Relaxed surfaces of MgZnSb4 (F222)

Miller indices refer to the conventional cell with roughly a = 12.2 Å, b = 11.9 Å, c = 4.9 Å. A slab's termination, or an adsorbate's site, needn't be the most stable one. Unless it was free, the lattice is the bulk crystal's, which may come from another functional.

A (010) slab (6 Mg, 24 Sb and 6 Zn atoms), relaxed in r2SCAN with the first 22 atoms held:
36
Lattice="6.5568 0 0 -2.9266 9.0572 0 0 0 32.1729" pbc="T T F"
Sb 2.362 1.089 11.442
Sb -0.547 3.44 11.442
Sb 4.178 5.618 11.442
Sb 1.268 7.968 11.442
Zn 4.186 2.264 13.111
Zn -0.556 6.793 13.111
Sb 4.693 0.155 14.78
Sb 3.679 4.374 14.78
Sb -0.049 4.684 14.78
Sb -1.063 8.902 14.78
Mg 0.908 2.264 16.086
Mg 2.723 6.793 16.086
Sb 5.102 1.175 17.393
Sb 3.27 3.353 17.393
Sb 0.36 5.704 17.393
Sb -1.472 7.882 17.393
Zn 3.278 0 19.062
Zn -1.463 4.529 19.062
Sb 2.771 2.109 20.731
Sb 5.601 2.419 20.731
Sb -1.97 6.638 20.731
Sb 0.859 6.948 20.731
Sb 2.931 2.315 8.827
Sb 5.734 2.434 8.799
Sb -1.904 6.554 8.766
Sb 0.998 6.772 8.799
Zn -0.543 8.879 8.791
Mg 6.446 0.032 10.13
Mg 1.796 4.499 10.337
Mg 1.71 4.422 21.87
Mg 0.127 0.017 21.992
Sb 3.922 5.57 23.348
Sb 1.305 8.207 23.332
Sb 2.289 1.192 23.379
Sb -0.683 3.414 23.417
Zn -0.075 6.057 23.435

A (110) slab (8 Mg, 32 Sb and 8 Zn atoms), relaxed in r2SCAN:
48
Lattice="8.5121 0 0 0 9.7576 0 0 0 31.3399" pbc="T T F"
Sb 6.377 2.153 7.282
Sb 6.464 6.421 7.307
Mg 8.002 0.345 8.507
Zn 4.987 8.111 8.507
Sb 4.643 0.825 9.115
Sb 4.483 5.373 9.131
Sb 8.177 3.213 9.247
Sb 8.18 7.496 9.288
Sb 6.407 9.199 11.029
Sb 6.297 4.352 11.106
Zn 8.478 1.334 11.266
Mg 4.151 7.291 11.34
Mg 4.18 2.457 11.511
Zn 8.344 6.049 11.571
Sb 1.967 4.332 11.736
Sb 1.978 9.22 11.707
Sb 0.175 2.957 13.47
Sb 0.185 7.921 13.486
Sb 3.801 0.52 13.599
Sb 3.791 5.45 13.598
Sb 2.006 1.875 15.348
Sb 1.994 6.783 15.359
Zn 4.064 3.656 15.638
Mg 8.318 4.88 15.622
Mg 8.324 0.001 15.718
Zn 4.065 8.535 15.702
Sb 6.136 1.904 15.981
Sb 6.124 6.754 15.992
Sb 4.338 0.571 17.742
Sb 4.329 5.399 17.741
Sb 7.945 3.042 17.854
Sb 7.954 7.836 17.87
Sb 6.152 4.341 19.633
Sb 6.163 9.211 19.604
Zn 8.298 1.17 19.769
Mg 3.95 7.336 19.829
Mg 3.978 2.412 19.999
Zn 8.163 6.213 20.074
Sb 1.832 9.231 20.234
Sb 1.723 4.32 20.311
Sb 8.462 2.617 22.051
Sb 8.464 8.091 22.093
Sb 3.646 0.494 22.209
Sb 3.487 5.704 22.225
Zn 3.143 3.232 22.833
Mg 0.128 5.223 22.832
Sb 1.666 1.542 24.033
Sb 1.753 7.032 24.058

A (010) slab (6 Mg, 24 Sb and 6 Zn atoms), relaxed in r2SCAN with the first 18 atoms held:
36
Lattice="6.5568 0 0 -2.9266 9.0572 0 0 0 30.5037" pbc="T T F"
Zn 4.186 2.264 11.442
Zn -0.556 6.793 11.442
Sb 4.693 0.155 13.111
Sb 3.679 4.374 13.111
Sb -0.049 4.684 13.111
Sb -1.063 8.902 13.111
Mg 0.908 2.264 14.417
Mg 2.723 6.793 14.417
Sb 5.102 1.175 15.724
Sb 3.27 3.353 15.724
Sb 0.36 5.704 15.724
Sb -1.472 7.882 15.724
Zn 3.278 0 17.393
Zn -1.463 4.529 17.393
Sb 2.771 2.109 19.062
Sb 5.601 2.419 19.062
Sb -1.97 6.638 19.062
Sb 0.859 6.948 19.062
Sb 2.791 2.132 7.202
Sb 5.574 2.396 7.202
Sb -1.944 6.661 7.202
Sb 0.839 6.925 7.202
Mg 0 0 8.501
Mg 1.815 4.529 8.505
Sb 2.366 1.147 9.818
Sb -0.552 3.381 9.817
Sb 4.182 5.676 9.817
Sb 1.265 7.91 9.818
Mg 1.815 4.529 19.977
Mg 0 0 20.201
Zn 3.819 3.138 21.746
Zn -0.189 5.92 21.746
Sb 2.241 1.05 21.752
Sb -0.11 3.235 21.793
Sb 3.74 5.822 21.793
Sb 1.39 8.007 21.752

A (100) slab (6 Mg, 24 Sb and 6 Zn atoms), relaxed in r2SCAN with the first 22 atoms held:
36
Lattice="6.4315 0 0 -2.7306 9.0285 0 0 0 32.5785" pbc="T T F"
Sb 5.431 1.004 11.459
Sb 2.851 3.51 11.459
Sb 0.85 5.518 11.459
Sb -1.73 8.025 11.459
Mg 0.925 2.257 13.246
Mg 2.776 6.771 13.246
Sb 1.417 0.013 15.034
Sb 0.433 4.501 15.034
Sb 3.268 4.527 15.034
Sb 2.284 9.015 15.034
Zn 4.141 2.257 16.289
Zn -0.44 6.771 16.289
Sb 1.925 1.253 17.545
Sb -0.075 3.261 17.545
Sb 3.776 5.767 17.545
Sb 1.775 7.775 17.545
Mg 0 0 19.332
Mg 1.85 4.514 19.332
Sb -0.492 2.244 21.12
Sb 2.342 2.27 21.12
Sb 1.359 6.758 21.12
Sb 4.193 6.785 21.12
Mg 2.771 8.961 8.639
Sb 1.328 6.53 8.849
Sb 2.458 2.303 8.907
Sb 4.217 6.628 8.92
Sb -0.326 2.514 8.994
Zn 0.361 8.993 10.095
Zn 5.036 4.549 10.4
Zn 3.437 0.051 22.337
Zn 4.881 4.387 22.295
Sb 0.639 5.409 23.621
Sb -1.594 8.295 23.579
Sb 5.461 1.114 23.689
Sb 2.661 3.351 23.734
Mg 3.267 6.15 23.963

A (311) slab (5 Mg, 20 Sb and 5 Zn atoms), relaxed in r2SCAN with the first 9 atoms held:
30
Lattice="6.4315 0 0 2.7757 9.1046 0 0 0 27.9955" pbc="T T F"
Sb 8.357 7.874 11.783
Zn 2.291 4.424 13.195
Sb 4.506 6.01 13.458
Sb 3.164 1.896 13.779
Sb 5.998 1.916 13.762
Mg 6.432 8.137 13.95
Sb 6.507 4.516 14.8
Zn 0.44 1.067 16.213
Sb 2.656 2.652 16.476
Sb 5.574 3.572 6.968
Sb 3.373 8.525 7.651
Sb 7.002 8.625 7.665
Zn 3.558 2.203 7.867
Mg 6.327 5.955 8.27
Sb 0.97 2.095 8.549
Zn 4.076 7.788 10.103
Sb 3.608 0.25 10.396
Sb 7.889 5.253 10.741
Mg 5.632 2.331 10.823
Sb 5.009 5.17 10.799
Sb 6.937 7.71 16.754
Sb 4.102 7.656 16.876
Mg 4.616 4.791 17.065
Sb 4.701 1.168 17.876
Mg 2.158 1.484 19.235
Zn 7.674 6.785 19.204
Sb 2.316 4.296 19.341
Sb 3.594 8.195 19.644
Sb 5.014 4.173 19.964
Sb 5.652 6.756 20.91

A (010) slab (12 Mg, 48 Sb and 12 Zn atoms), relaxed in r2SCAN:
72
Lattice="9.7576 0 0 4.8788 12.1723 0 0 0 32.1729" pbc="T T F"
Sb 1.906 1.448 8.583
Sb 10.283 4.651 8.584
Sb 6.6 1.723 8.69
Sb 5.589 4.375 8.692
Zn 9.126 2.262 8.759
Zn 3.062 3.838 8.756
Sb 4.36 7.912 8.871
Sb 9.295 7.906 8.852
Sb 7.767 10.367 8.85
Sb 12.699 10.356 8.871
Mg 7.298 6.34 10.115
Mg 9.767 11.93 10.112
Mg 12.247 6.387 10.319
Mg 4.815 11.882 10.315
Sb 2.949 1.73 11.274
Sb 7.83 1.79 11.326
Sb 4.358 4.307 11.326
Sb 9.239 4.369 11.275
Sb 5.363 7.899 11.523
Sb 10.192 7.914 11.533
Sb 6.87 10.358 11.531
Sb 11.701 10.372 11.525
Zn 10.974 3.052 12.929
Zn 6.092 3.046 13.033
Zn 13.413 9.136 13.206
Zn 8.53 9.136 13.257
Sb 4.304 1.778 14.645
Sb 9.214 1.802 14.629
Sb 2.98 4.3 14.632
Sb 7.875 4.316 14.642
Sb 6.749 7.879 14.885
Sb 11.647 7.882 14.88
Sb 5.422 10.391 14.88
Sb 10.311 10.388 14.885
Mg 7.374 0.027 16.043
Mg 4.797 6.092 16.066
Mg 9.708 6.092 16.066
Mg 7.374 12.157 16.09
Sb 10.311 1.796 17.248
Sb 6.749 4.305 17.248
Sb 5.422 1.793 17.253
Sb 1.89 4.302 17.252
Sb 7.875 7.868 17.491
Sb 12.738 7.884 17.501
Sb 4.304 10.406 17.488
Sb 9.214 10.382 17.504
Zn 3.655 3.048 18.927
Zn 8.53 3.048 18.876
Zn 6.092 9.138 19.099
Zn 10.974 9.132 19.204
Sb 1.944 1.813 20.608
Sb 6.87 1.826 20.602
Sb 5.363 4.285 20.609
Sb 10.192 4.27 20.6
Sb 4.358 7.877 20.807
Sb 7.83 10.394 20.807
Sb 9.239 7.816 20.858
Sb 12.706 10.454 20.859
Mg 4.815 0.303 21.818
Mg 2.489 5.797 21.814
Mg 9.767 0.254 22.021
Mg 7.298 5.844 22.018
Sb 2.942 1.828 23.262
Sb 7.767 1.817 23.282
Sb 4.36 4.272 23.262
Sb 9.295 4.278 23.281
Sb 5.589 7.809 23.441
Zn 12.82 8.346 23.376
Zn 9.126 9.923 23.374
Sb 6.6 10.461 23.442
Sb 10.283 7.533 23.549
Sb 11.663 10.736 23.55
